Relaxed surfaces of Sr3WO6 (Cc)

Miller indices refer to the conventional cell with roughly a = 10.2 Å, b = 17.9 Å, c = 10.3 Å, beta = 108.5°. A slab's termination, or an adsorbate's site, needn't be the most stable one. Unless it was free, the lattice is the bulk crystal's, which may come from another functional.

A (10-1) slab (108 O, 54 Sr and 18 W atoms), relaxed in r2SCAN with the first 66 atoms held:
180
Lattice="11.8108 0 0 0 17.6921 0 0 0 27.7387" pbc="T T F"
O 4.597 9.334 11.814
O 6.483 11.384 11.81
O 0.578 15.154 11.81
O 10.503 17.204 11.814
Sr 0.071 1.626 12.076
Sr 5.977 7.221 12.076
O 11.808 4.202 12.266
Sr 2.5 4.266 12.349
O 5.903 4.644 12.266
Sr 8.405 4.58 12.349
O 11.387 10.406 12.295
Sr 2.588 10.698 12.322
Sr 8.493 15.84 12.322
O 5.482 16.132 12.295
Sr 8.8 10.174 12.449
Sr 2.895 16.365 12.449
Sr 5.552 1.683 12.477
Sr 11.458 7.163 12.477
O 2.692 1.507 12.569
O 8.597 7.339 12.569
O 8.861 12.902 12.661
Sr 11.4 13.013 12.686
Sr 5.494 13.525 12.686
O 2.955 13.636 12.661
O 7.654 0.416 13.191
O 9.475 2.424 13.15
O 3.569 6.423 13.15
O 1.749 8.43 13.191
Sr 5.697 10.184 14.02
Sr 11.602 16.354 14.02
O 1.48 11.856 14.263
O 4.121 11.952 14.323
O 10.026 14.586 14.323
O 7.385 14.683 14.263
O 0.819 2.084 14.365
O 6.724 6.762 14.365
O 4.417 0.746 14.476
W 2.635 1.453 14.504
W 8.495 1.497 14.527
O 7.031 2.761 14.498
Sr 11.069 3.945 14.505
Sr 5.164 4.901 14.505
O 1.126 6.085 14.498
W 2.59 7.349 14.527
W 8.541 7.393 14.504
O 10.323 8.1 14.476
O 7.879 9.192 14.527
W 8.604 13.194 14.509
W 2.698 13.344 14.509
O 1.973 17.346 14.527
O 3.392 3.256 14.559
O 9.297 5.59 14.559
O 9.901 0.215 14.828
O 3.996 8.631 14.828
O 9.961 11.8 14.773
O 7.14 12.093 14.767
O 1.235 14.446 14.767
O 4.055 14.738 14.773
Sr 11.721 10.038 14.919
Sr 5.815 16.5 14.919
O 7.503 0.488 15.928
O 9.39 2.538 15.925
O 3.484 6.308 15.925
O 1.598 8.358 15.928
Sr 2.977 10.472 16.19
Sr 8.883 16.067 16.19
O 2.101 0.626 7.869
O 8.007 8.22 7.869
Sr 8.571 10.486 7.999
Sr 2.666 16.053 7.999
O 2.972 13.248 8.072
O 8.878 13.29 8.072
O 8.55 1.803 8.25
O 2.645 7.043 8.25
Sr 11.695 1.338 8.4
Sr 5.789 7.508 8.4
Sr 6.318 1.539 8.498
O 5.633 3.965 8.494
O 11.538 4.881 8.494
Sr 0.412 7.308 8.498
O 11.664 10.56 8.464
Sr 2.602 10.841 8.526
Sr 8.508 15.697 8.526
O 5.758 15.978 8.464
Sr 11.174 13.128 8.576
Sr 5.269 13.41 8.576
Sr 8.813 4.035 8.743
Sr 2.908 4.811 8.743
O 4.559 9.448 9.101
O 6.529 11.342 9.091
O 0.623 15.196 9.091
O 10.465 17.09 9.101
Sr 2.891 1.314 10.004
Sr 8.796 7.532 10.004
O 1.314 3.188 10.057
O 7.219 5.658 10.057
O 10.562 2.851 10.182
O 4.657 5.995 10.182
O 9.693 10.833 10.197
O 3.788 15.705 10.197
O 5.113 0.393 10.343
W 5.752 4.404 10.337
W 11.658 4.442 10.337
O 11.019 8.453 10.343
O 1.539 9.614 10.328
O 7.444 16.924 10.328
W 11.552 10.278 10.379
W 5.547 10.381 10.443
Sr 8.184 12.796 10.368
Sr 2.279 13.742 10.368
W 11.452 16.158 10.443
W 5.647 16.26 10.379
O 6.869 8.989 10.531
O 4.125 11.731 10.45
O 0.522 12.093 10.528
O 6.427 14.445 10.528
O 10.03 14.807 10.45
O 0.964 17.549 10.531
O 7.072 2.973 10.568
O 4.202 3.367 10.645
O 10.108 5.479 10.645
O 1.167 5.873 10.568
Sr 8.851 1.16 10.797
Sr 2.945 7.686 10.797
O 2.493 1.566 16.441
O 8.398 7.28 16.441
O 2.94 13.051 16.409
Sr 5.555 13.152 16.371
Sr 11.461 13.387 16.371
O 8.846 13.487 16.409
O 5.519 10.54 16.5
O 11.425 15.998 16.5
Sr 11.407 1.235 16.559
Sr 5.501 7.611 16.559
Sr 5.361 1.586 16.704
Sr 11.267 7.26 16.704
Sr 8.502 10.607 16.651
Sr 2.597 15.931 16.651
O 0.097 3.669 16.754
Sr 2.502 4.337 16.763
Sr 8.407 4.509 16.763
O 6.003 5.177 16.754
O 10.561 9.53 17.024
O 0.735 11.233 17.045
O 6.64 15.305 17.045
O 4.656 17.008 17.024
O 6.801 3.128 18.114
O 0.896 5.718 18.114
O 4.16 9.123 18.054
O 10.066 17.415 18.054
O 6.841 11.8 18.216
O 0.935 14.738 18.216
O 4.226 3.224 18.393
W 11.481 4.242 18.429
W 5.575 4.604 18.429
O 10.131 5.622 18.393
W 5.56 10.406 18.361
W 11.465 16.132 18.361
Sr 8.295 1.292 18.541
Sr 2.389 7.554 18.541
W 11.582 10.516 18.467
W 5.677 16.022 18.467
O 10.128 3.014 18.62
O 4.222 5.832 18.62
O 10.005 11.438 18.725
O 4.1 15.1 18.725
O 6.787 9.11 18.819
O 0.882 17.428 18.819
O 6.151 0.008 19.023
Sr 2.483 1.599 18.998
Sr 8.389 7.247 18.998
O 0.246 8.838 19.023
Sr 2.526 13.057 19.01
Sr 8.432 13.481 19.01
O 4.428 11.453 19.283
O 10.333 15.085 19.283
O 0.885 3.384 19.47
O 6.79 5.462 19.47
O 0.785 11.453 19.637
O 6.69 15.086 19.637
